Relaxed point defects in ZrTi4N6 (Cmcm)

Each is one defect in a periodic cell, named by the atoms that it adds and removes. Nearby atoms may have rearranged, and its site needn't be the most stable one. Unless it was free, the lattice is the bulk crystal's, which may come from another functional.

One interstitial B atom (BN60Ti40Zr10), relaxed in PBEsol with the lattice free:
111
Lattice="0 -0.0002 -15.0694 7.4045 -4.8766 15.0694 -7.4045 -4.8766 15.0694" pbc="T T T"
Ti 0.003 -0.954 -9.515
Ti -1.497 -1.336 -6.86
Ti 1.482 -1.294 -6.857
N -2.961 -2.617 -6.231
N 0.003 -2.599 -6.213
N 2.961 -2.599 -6.213
N -4.647 -3.179 -3.765
N -1.515 -3.082 -3.765
N 1.482 -3.077 -3.765
N 4.479 -3.082 -3.765
Zr -0.051 -1.552 -3.765
Ti -1.474 -3.922 -1.985
Ti 1.482 -3.874 -1.967
Ti 4.438 -3.922 -1.985
Ti -4.378 -3.931 -1.837
N -2.961 -2.617 -1.299
N 0.003 -2.598 -1.318
N 2.961 -2.598 -1.318
Ti -1.497 -1.336 -0.671
Ti 1.482 -1.294 -0.673
N -4.437 -4.873 0.021
N -1.476 -4.869 0.009
N 1.482 -4.864 0.004
N 4.44 -4.869 0.009
Ti -2.955 -3.549 0.692
Ti 0.006 -3.54 0.679
Ti 2.958 -3.54 0.679
N -1.477 -2.238 1.298
N 1.482 -2.23 1.276
Ti 0.003 -0.954 1.985
N -5.923 -4.47 2.475
N -2.953 -4.463 2.469
N 0.003 -4.455 2.458
N 2.961 -4.455 2.458
N 5.917 -4.463 2.469
Zr -4.44 -3.379 3.77
Zr -1.474 -3.367 3.77
Zr 1.482 -3.362 3.77
Zr 4.437 -3.367 3.77
N 0.004 -1.792 3.77
N -5.923 -4.47 5.065
N -2.954 -4.463 5.07
N 0.002 -4.454 5.082
N 2.961 -4.454 5.082
N 5.917 -4.463 5.07
Ti -1.48 -5.841 5.535
Ti 1.482 -5.837 5.53
Ti 4.444 -5.841 5.535
Ti -4.444 -5.831 5.554
N -1.477 -2.238 6.241
N 1.482 -2.23 6.263
Ti -2.955 -3.549 6.847
Ti 0.006 -3.54 6.86
Ti 2.958 -3.54 6.86
N -4.437 -4.873 7.518
N -1.476 -4.869 7.53
N 1.482 -4.864 7.535
N 4.44 -4.869 7.53
Ti -2.944 -6.213 8.21
Ti 0.014 -6.189 8.198
Ti 2.95 -6.189 8.198
N -1.48 -7.494 8.838
N 1.482 -7.513 8.77
Ti -4.377 -3.931 9.376
Ti -1.474 -3.921 9.524
Ti 1.482 -3.874 9.507
Ti 4.438 -3.921 9.524
N -2.94 -5.287 10.01
N -0.003 -5.279 9.993
N 2.967 -5.279 9.993
N 5.904 -5.287 10.01
N -5.923 -5.173 10.1
N 0.206 -8.055 11.304
Zr -4.39 -6.428 11.304
Zr -1.446 -6.399 11.304
Zr 4.41 -6.399 11.304
Zr 1.482 -6.233 11.304
B -5.923 -4.078 11.304
N -5.923 -5.173 12.508
N -2.94 -5.287 12.598
N -0.003 -5.278 12.615
N 2.967 -5.278 12.615
N 5.904 -5.287 12.598
Ti -0.063 -8.808 13.233
N -1.48 -7.494 13.77
N 1.482 -7.513 13.839
Ti -2.944 -6.213 14.399
Ti 0.014 -6.189 14.41
Ti 2.95 -6.189 14.41
N -0.004 -9.75 15.09
Ti -1.486 -8.426 15.761
Ti 1.482 -8.404 15.77
N -2.964 -7.115 16.368
N -0.004 -7.116 16.381
N 2.967 -7.116 16.381
Ti -4.444 -5.831 17.055
Ti -1.48 -5.841 17.074
Ti 1.482 -5.836 17.079
Ti 4.444 -5.841 17.074
Zr -0.001 -8.256 18.839
N -4.445 -6.668 18.839
N -1.482 -6.668 18.839
N 1.482 -6.667 18.839
N 4.445 -6.668 18.839
N -2.964 -7.115 21.311
N -0.004 -7.116 21.297
N 2.967 -7.116 21.297
Ti -1.486 -8.426 21.917
Ti 1.482 -8.404 21.909
N -0.004 -9.75 22.588
Ti -0.063 -8.808 24.446
